Relaxed structures: P63/m Si3N4(10-10) on C2/m MnPS3(001)

4 cells of Si3N4(10-10) on 3 of MnPS3(001), with [0001] along [1-10]; the film is strained by +3.8% and +3.1% in the plane and −2.3% along its normal. The learned potential PET-MAD placed the film on the substrate, for up to three pairs of terminations. DFT then relaxed up to 6 Å on each side of the interface, with the rest of the substrate held and the rest of the film rigid, and the same atoms of each slab alone.

The interface (18 Mn, 96 N, 18 P, 54 S and 72 Si atoms), relaxed in r2SCAN+rVV10:
258
Lattice="3.0137 -5.2192 0 12.0548 10.4383 0 0 0 50.4" pbc="T T F"
S 3.032 -3.523 7.132
S 6.046 -1.696 7.132
S 3.108 0 7.14
S 6.046 1.696 7.132
S 9.059 3.523 7.132
S 6.121 5.219 7.14
S 12.149 5.219 7.14
S 9.059 6.915 7.132
S 12.073 8.742 7.132
P 5.069 0 7.652
P 8.082 5.219 7.652
P 14.11 5.219 7.652
Mn 2.052 -1.744 8.749
Mn 2.052 1.744 8.749
Mn 8.08 1.744 8.749
Mn 5.066 3.475 8.749
Mn 11.093 3.475 8.749
Mn 11.093 6.963 8.749
P 5.063 0 9.847
P 8.077 5.219 9.847
P 14.104 5.219 9.847
S 4.086 -1.696 10.366
S 0.997 0 10.358
S 7.024 0 10.358
S 4.086 1.696 10.366
S 10.114 1.696 10.366
S 7.1 3.523 10.366
S 10.038 5.219 10.358
S 13.127 6.915 10.366
S 10.114 8.742 10.366
S 2.006 -1.696 13.629
S 5.095 0 13.637
S 2.006 1.696 13.629
S 8.033 1.696 13.629
S 5.019 3.523 13.629
S 11.047 3.523 13.629
S 8.109 5.219 13.637
S 14.136 5.219 13.637
S 11.047 6.915 13.629
P 1.029 0 14.149
P 7.056 0 14.149
P 10.07 5.219 14.149
Mn 4.04 -1.744 15.246
Mn 4.04 1.744 15.246
Mn 10.067 1.744 15.246
Mn 7.054 3.475 15.246
Mn 13.081 6.963 15.246
Mn 10.067 8.694 15.246
P 1.023 0 16.343
P 7.051 0 16.343
P 10.064 5.219 16.343
S 3.06 -3.523 16.863
S 6.074 -1.696 16.863
S 2.985 0 16.855
S 9.012 0 16.855
S 6.074 1.696 16.863
S 9.088 3.523 16.863
S 12.026 5.219 16.855
S 9.088 6.915 16.863
S 12.101 8.742 16.863
S 4.004 -1.734 20.128
S 7.112 -0.015 20.102
S 3.98 1.669 20.097
S 10.082 1.667 20.139
S 7.033 3.503 20.12
S 13.022 3.547 20.103
S 1.054 -0.069 20.155
S 10.086 5.241 20.159
S 13.024 6.931 20.151
P 3.025 -0.039 20.633
P 6.06 5.198 20.629
P 12.048 5.233 20.696
Mn 3.022 -3.559 21.714
Mn 6.04 -1.72 21.739
Mn 6.002 1.75 21.72
Mn 9.092 3.433 21.701
Mn 9.121 7.024 21.753
Mn 11.966 8.657 21.761
P 8.944 -0.033 22.826
P 3.117 0.054 22.833
P 12.041 5.238 22.897
S 2.055 1.706 23.314
S 8.019 1.71 23.283
S 11.05 3.512 23.331
S 14.027 5.213 23.341
S 2.152 -1.67 23.422
S 5.042 0.034 23.368
S 5.013 3.495 23.39
S 11.064 6.941 23.399
S 7.899 5.191 23.458
Si 2.279 -1.609 25.889
Si 7.592 4.927 25.883
N 2.281 -3.303 26.133
N 6.52 -0.888 26.062
N 0.816 -0.758 26.146
N 9.121 0.533 26.13
N 5.009 1.719 26.057
N 7.565 3.228 26.125
N 11.839 5.565 26.054
N 10.274 8.276 26.06
N 3.675 -0.804 26.371
N 8.98 5.72 26.391
Si 3.6 -4.324 26.617
N 2.077 1.752 26.571
Si 8.87 2.187 26.601
N 10.359 3.039 26.557
Si 5.236 -1.645 26.766
Si 3.727 0.968 26.772
Si 10.527 4.863 26.774
Si 9.012 7.493 26.77
Si 7.736 -0.285 26.971
Si 6.159 2.445 26.964
Si 12.945 6.347 26.974
Si 11.492 8.86 26.975
N 7.409 1.345 27.847
N 14.18 5.26 27.868
N 5.598 3.779 27.98
N 12.356 7.681 27.977
N 5.397 -1.541 28.509
N 3.905 1.045 28.512
N 10.694 4.982 28.511
N 9.183 7.58 28.511
Si 4.701 -0.22 29.391
Si 3.194 2.39 29.38
Si 11.485 3.694 29.384
Si 9.982 6.308 29.397
Si 7.376 1.325 29.671
Si 5.819 3.905 29.683
Si 14.154 5.242 29.679
Si 12.597 7.821 29.682
N 2.059 -3.472 30.093
N 0.56 -0.875 30.087
N 8.845 0.429 30.086
N 7.335 3.045 30.087
N 3.426 -0.958 30.327
N 1.9 1.642 30.298
N 10.202 2.956 30.315
N 8.696 5.562 30.325
N 5.971 0.515 30.353
N 4.433 3.106 30.393
N 12.75 4.427 30.357
N 11.221 7.025 30.401
Si 3.473 -2.671 30.756
Si 1.966 -0.061 30.756
Si 10.254 1.244 30.756
Si 8.747 3.853 30.756
Si 5.782 0.407 32.109
Si 4.276 3.017 32.109
Si 12.563 4.321 32.109
Si 11.056 6.931 32.109
N 3.314 -2.758 32.478
N 1.808 -0.149 32.478
N 10.095 1.156 32.478
N 8.588 3.766 32.478
N 5.831 -1.304 32.586
N 4.324 1.305 32.586
N 11.105 5.22 32.586
N 9.598 7.829 32.586
N 7.2 1.232 32.733
N 5.694 3.842 32.733
N 13.981 5.147 32.733
N 12.474 7.756 32.733
Si 8.693 0.354 33.144
Si 7.186 2.963 33.144
Si 13.967 6.878 33.144
Si 12.46 9.487 33.144
Si 4.538 -2.055 33.509
Si 3.031 0.555 33.509
Si 9.812 4.469 33.509
Si 8.305 7.079 33.509
N 3.791 -0.747 34.422
N 2.284 1.863 34.422
N 10.572 3.168 34.422
N 9.065 5.777 34.422
N 2.073 -3.474 34.869
N 0.566 -0.865 34.869
N 8.854 0.44 34.869
N 7.347 3.05 34.869
Si 2.833 -4.774 35.783
Si 1.326 -2.165 35.783
Si 8.107 1.75 35.783
Si 6.6 4.359 35.783
Si 3.953 -0.658 36.146
Si 2.446 1.951 36.146
Si 10.734 3.256 36.146
Si 9.227 5.865 36.146
N 5.446 -1.536 36.557
N 3.939 1.074 36.557
N 10.72 4.988 36.557
N 9.213 7.598 36.557
N 6.815 0.999 36.709
N 5.308 3.608 36.709
N 13.596 4.913 36.709
N 12.089 7.523 36.709
N 4.057 -4.069 36.813
N 2.55 -1.459 36.813
N 9.331 2.455 36.813
N 7.824 5.065 36.813
Si 6.863 -0.714 37.183
Si 5.356 1.896 37.183
Si 12.137 5.81 37.183
Si 10.63 8.42 37.183
Si 3.899 -4.16 38.536
Si 2.392 -1.55 38.536
Si 9.173 2.364 38.536
Si 7.666 4.974 38.536
N 6.699 -0.805 38.914
N 5.192 1.805 38.914
N 11.973 5.719 38.914
N 10.466 8.329 38.914
N 2.449 -3.257 39.012
N 0.942 -0.647 39.012
N 9.23 0.657 39.012
N 7.723 3.267 39.012
N 3.812 -0.731 39.156
N 2.305 1.878 39.156
N 10.593 3.183 39.156
N 9.086 5.792 39.156
Si 5.296 -1.615 39.574
Si 3.789 0.994 39.574
Si 10.57 4.909 39.574
Si 9.063 7.518 39.574
Si 7.934 -0.092 39.927
Si 6.427 2.518 39.927
Si 13.208 6.432 39.927
Si 11.701 9.042 39.927
N 7.214 1.232 40.828
N 5.707 3.841 40.828
N 13.995 5.146 40.828
N 12.488 7.756 40.828
N 5.381 -1.565 41.311
N 3.874 1.044 41.311
N 10.655 4.958 41.311
N 9.148 7.568 41.311
Si 4.84 -0.138 42.242
Si 3.333 2.472 42.242
Si 11.621 3.777 42.242
Si 10.114 6.386 42.242
Si 7.224 1.236 42.587
Si 5.717 3.845 42.587
Si 14.004 5.15 42.587
Si 12.498 7.76 42.587
N 2.037 -3.496 42.95
Si 3.467 -2.671 43.003
N 0.53 -0.887 42.95
Si 1.96 -0.062 43.003
N 8.818 0.418 42.95
Si 10.248 1.243 43.003
N 7.311 3.027 42.95
Si 8.741 3.853 43.003
N 4.901 -3.583 43.07
N 3.394 -0.973 43.07
N 10.175 2.941 43.07
N 8.668 5.551 43.07
N 5.938 0.497 43.264
N 4.431 3.107 43.264
N 12.719 4.411 43.264
N 11.212 7.021 43.264

The strained slab of P63/m Si3N4(10-10) alone (96 N and 72 Si atoms), relaxed in r2SCAN+rVV10:
168
Lattice="3.0137 -5.2192 0 12.0548 10.4383 0 0 0 30.24" pbc="T T F"
N 6.516 -0.917 6.51
N 5.007 1.698 6.51
N 11.809 5.575 6.514
N 10.262 8.254 6.514
N 2.282 -3.316 6.555
Si 2.255 -1.634 6.634
N 0.811 -0.769 6.555
N 9.1 0.534 6.556
N 7.556 3.209 6.556
Si 7.532 4.892 6.632
N 3.669 -0.818 6.885
N 8.948 5.709 6.881
Si 3.605 -4.334 7.035
N 2.071 1.739 7.007
Si 8.877 2.188 7.034
N 10.355 3.042 7.009
Si 5.249 -1.663 7.225
Si 3.727 0.973 7.225
Si 10.525 4.857 7.226
Si 8.998 7.501 7.226
Si 7.709 -0.29 7.408
Si 6.146 2.417 7.408
Si 12.931 6.325 7.408
Si 11.473 8.85 7.408
N 7.399 1.335 8.299
N 14.188 5.255 8.304
N 5.633 3.796 8.415
N 12.407 7.706 8.41
N 5.403 -1.548 8.971
N 3.903 1.049 8.971
N 10.676 4.972 8.972
N 9.174 7.574 8.972
Si 4.702 -0.222 9.847
Si 3.195 2.388 9.843
Si 11.478 3.69 9.841
Si 9.979 6.304 9.85
Si 7.375 1.322 10.12
Si 5.823 3.905 10.132
Si 14.157 5.237 10.122
Si 12.603 7.819 10.129
N 2.063 -3.478 10.534
N 0.562 -0.878 10.534
N 8.848 0.429 10.534
N 7.338 3.044 10.534
N 3.424 -0.96 10.779
N 5.973 0.514 10.808
N 1.905 1.643 10.762
N 10.198 2.951 10.77
N 4.439 3.107 10.844
N 12.751 4.426 10.804
N 8.693 5.561 10.774
N 11.223 7.023 10.846
Si 3.473 -2.672 11.209
Si 1.966 -0.062 11.209
Si 10.253 1.242 11.209
Si 8.747 3.852 11.209
Si 5.782 0.406 12.563
Si 4.275 3.015 12.563
Si 12.563 4.32 12.563
Si 11.056 6.93 12.563
N 3.314 -2.76 12.932
N 1.807 -0.15 12.932
N 10.095 1.155 12.932
N 8.588 3.764 12.932
N 5.831 -1.306 13.039
N 4.324 1.304 13.039
N 11.105 5.218 13.039
N 9.598 7.828 13.039
N 7.2 1.231 13.186
N 5.693 3.841 13.186
N 13.981 5.145 13.186
N 12.474 7.755 13.186
Si 8.693 0.352 13.597
Si 7.186 2.962 13.597
Si 13.966 6.876 13.597
Si 12.46 9.486 13.597
Si 4.538 -2.056 13.963
Si 3.031 0.554 13.963
Si 9.812 4.468 13.963
Si 8.305 7.077 13.963
N 3.791 -0.748 14.876
N 2.284 1.862 14.876
N 10.572 3.167 14.876
N 9.065 5.776 14.876
N 2.072 -3.476 15.322
N 0.566 -0.866 15.322
N 8.853 0.439 15.322
N 7.346 3.048 15.322
Si 2.833 -4.776 16.236
Si 1.326 -2.166 16.236
Si 8.107 1.748 16.236
Si 6.6 4.358 16.236
Si 3.953 -0.66 16.599
Si 2.446 1.95 16.599
Si 10.733 3.255 16.599
Si 9.226 5.864 16.599
N 5.446 -1.537 17.01
N 3.939 1.072 17.01
N 10.72 4.987 17.01
N 9.213 7.596 17.01
N 6.815 0.997 17.162
N 5.308 3.607 17.162
N 13.596 4.912 17.162
N 12.089 7.521 17.162
N 4.057 -4.07 17.267
N 2.55 -1.46 17.267
N 9.331 2.454 17.267
N 7.824 5.064 17.267
Si 6.863 -0.715 17.636
Si 5.356 1.895 17.636
Si 12.137 5.809 17.636
Si 10.63 8.419 17.636
Si 3.899 -4.161 18.99
Si 2.392 -1.551 18.99
Si 9.172 2.363 18.99
Si 7.666 4.973 18.99
N 6.699 -0.806 19.367
N 5.192 1.803 19.367
N 11.973 5.718 19.367
N 10.466 8.327 19.367
N 2.449 -3.258 19.465
N 0.942 -0.649 19.465
N 9.23 0.656 19.465
N 7.723 3.266 19.465
N 3.812 -0.733 19.609
N 2.305 1.877 19.609
N 10.593 3.182 19.609
N 9.086 5.791 19.609
Si 5.296 -1.617 20.027
Si 3.789 0.993 20.027
Si 10.569 4.907 20.027
Si 9.063 7.517 20.027
Si 7.934 -0.093 20.38
Si 6.427 2.516 20.38
Si 13.208 6.431 20.38
Si 11.701 9.04 20.38
N 7.214 1.23 21.281
N 5.707 3.84 21.281
N 13.995 5.145 21.281
N 12.488 7.754 21.281
N 5.381 -1.567 21.765
N 3.874 1.043 21.765
N 10.655 4.957 21.765
N 9.148 7.567 21.765
Si 4.84 -0.139 22.695
Si 3.333 2.471 22.695
Si 11.621 3.775 22.695
Si 10.114 6.385 22.695
Si 7.223 1.235 23.04
Si 5.716 3.844 23.04
Si 14.004 5.149 23.04
Si 12.497 7.759 23.04
N 2.037 -3.498 23.403
N 0.53 -0.888 23.403
N 8.818 0.417 23.403
N 7.311 3.026 23.403
N 4.9 -3.584 23.523
Si 3.467 -2.672 23.457
N 3.393 -0.975 23.523
Si 1.96 -0.063 23.457
Si 10.248 1.242 23.457
N 10.174 2.94 23.523
Si 8.741 3.851 23.457
N 8.668 5.549 23.523
N 5.938 0.496 23.717
N 4.431 3.105 23.717
N 12.719 4.41 23.717
N 11.212 7.02 23.717
